Relaxed crystal structures

SrGa4 (I4/mmm), relaxed in r2SCAN+rVV10:
{"group": "I4/mmm", "cell": {"a": 4.399, "c": 10.655}, "sites": [["Sr", "2a", 0, 0, 0], ["Ga", "4d", 0, 0.5, 0.25], ["Ga", "4e", 0, 0, 0.3828]]}

SrPd2Cd2 (I4/mmm), relaxed in r2SCAN+rVV10:
{"group": "I4/mmm", "cell": {"a": 4.324, "c": 11.965}, "sites": [["Sr", "2a", 0, 0, 0], ["Cd", "4d", 0, 0.5, 0.25], ["Pd", "4e", 0, 0, 0.3907]]}

SrPd2Cd2 (I4/mmm), relaxed in r2SCAN+rVV10:
{"group": "I4/mmm", "cell": {"a": 4.725, "c": 10.311}, "sites": [["Sr", "2a", 0, 0, 0], ["Pd", "4d", 0, 0.5, 0.25], ["Cd", "4e", 0, 0, 0.3672]]}

SrPd2Zn2 (I4/mmm), relaxed in r2SCAN+rVV10:
{"group": "I4/mmm", "cell": {"a": 4.313, "c": 10.287}, "sites": [["Sr", "2a", 0, 0, 0], ["Pd", "4d", 0, 0.5, 0.25], ["Zn", "4e", 0, 0, 0.3761]]}

SrPd2Zn2 (I4/mmm), relaxed in r2SCAN+rVV10:
{"group": "I4/mmm", "cell": {"a": 4.316, "c": 30.963}, "sites": [["Sr", "2a", 0, 0, 0], ["Sr", "4e", 0, 0, 0.3346], ["Pd", "8g", 0, 0.5, 0.0828], ["Pd", "4e", 0, 0, 0.2072], ["Zn", "4d", 0, 0.5, 0.25], ["Zn", "4e", 0, 0, 0.1256], ["Zn", "4e", 0, 0, 0.4592]]}

Sr3Pd4Pt2Zn6 (I4/mmm), relaxed in r2SCAN+rVV10:
{"group": "I4/mmm", "cell": {"a": 4.283, "c": 31.301}, "sites": [["Sr", "2a", 0, 0, 0], ["Sr", "4e", 0, 0, 0.3337], ["Pd", "8g", 0, 0.5, 0.0825], ["Pt", "4e", 0, 0, 0.2057], ["Zn", "4d", 0, 0.5, 0.25], ["Zn", "4e", 0, 0, 0.1257], ["Zn", "4e", 0, 0, 0.4597]]}

SrPt2Hg2 (I4/mmm), relaxed in PBE:
{"group": "I4/mmm", "cell": {"a": 4.432, "c": 12.127}, "sites": [["Sr", "2a", 0, 0, 0], ["Hg", "4d", 0, 0.5, 0.25], ["Pt", "4e", 0, 0, 0.3949]]}

Sr3Ir4Zn8 (I4/mmm), relaxed in PBE:
{"group": "I4/mmm", "cell": {"a": 4.35, "c": 32.112}, "sites": [["Sr", "2a", 0, 0, 0], ["Sr", "4e", 0, 0, 0.3276], ["Zn", "8g", 0, 0.5, 0.0791], ["Ir", "4e", 0, 0, 0.2067], ["Zn", "4d", 0, 0.5, 0.25], ["Zn", "4e", 0, 0, 0.1304], ["Ir", "4e", 0, 0, 0.4621]]}

Sr3Ir4Zn8 (I4/mmm), relaxed in r2SCAN+rVV10:
{"group": "I4/mmm", "cell": {"a": 4.294, "c": 31.376}, "sites": [["Sr", "2a", 0, 0, 0], ["Sr", "4e", 0, 0, 0.3287], ["Zn", "8g", 0, 0.5, 0.08], ["Ir", "4e", 0, 0, 0.2067], ["Zn", "4d", 0, 0.5, 0.25], ["Zn", "4e", 0, 0, 0.1293], ["Ir", "4e", 0, 0, 0.4617]]}

Sr3Ni4Pt2Zn6 (I4/mmm), relaxed in r2SCAN+rVV10:
{"group": "I4/mmm", "cell": {"a": 4.181, "c": 30.675}, "sites": [["Sr", "2a", 0, 0, 0], ["Sr", "4e", 0, 0, 0.3379], ["Ni", "8g", 0, 0.5, 0.0803], ["Pt", "4e", 0, 0, 0.202], ["Zn", "4d", 0, 0.5, 0.25], ["Zn", "4e", 0, 0, 0.1188], ["Zn", "4e", 0, 0, 0.4571]]}

Sr3Pd4Pt2Zn6 (I4/mmm), relaxed in r2SCAN+rVV10:
{"group": "I4/mmm", "cell": {"a": 4.282, "c": 31.646}, "sites": [["Sr", "2a", 0, 0, 0], ["Sr", "4e", 0, 0, 0.3319], ["Zn", "8g", 0, 0.5, 0.0846], ["Zn", "4e", 0, 0, 0.2075], ["Pd", "4d", 0, 0.5, 0.25], ["Pd", "4e", 0, 0, 0.128], ["Pt", "4e", 0, 0, 0.4583]]}

Sr3Rh4Pd2Zn6 (I4/mmm), relaxed in r2SCAN+rVV10:
{"group": "I4/mmm", "cell": {"a": 4.383, "c": 29.477}, "sites": [["Sr", "2a", 0, 0, 0], ["Sr", "4e", 0, 0, 0.3392], ["Rh", "8g", 0, 0.5, 0.0813], ["Pd", "4e", 0, 0, 0.2076], ["Zn", "4d", 0, 0.5, 0.25], ["Zn", "4e", 0, 0, 0.1216], ["Zn", "4e", 0, 0, 0.4565]]}
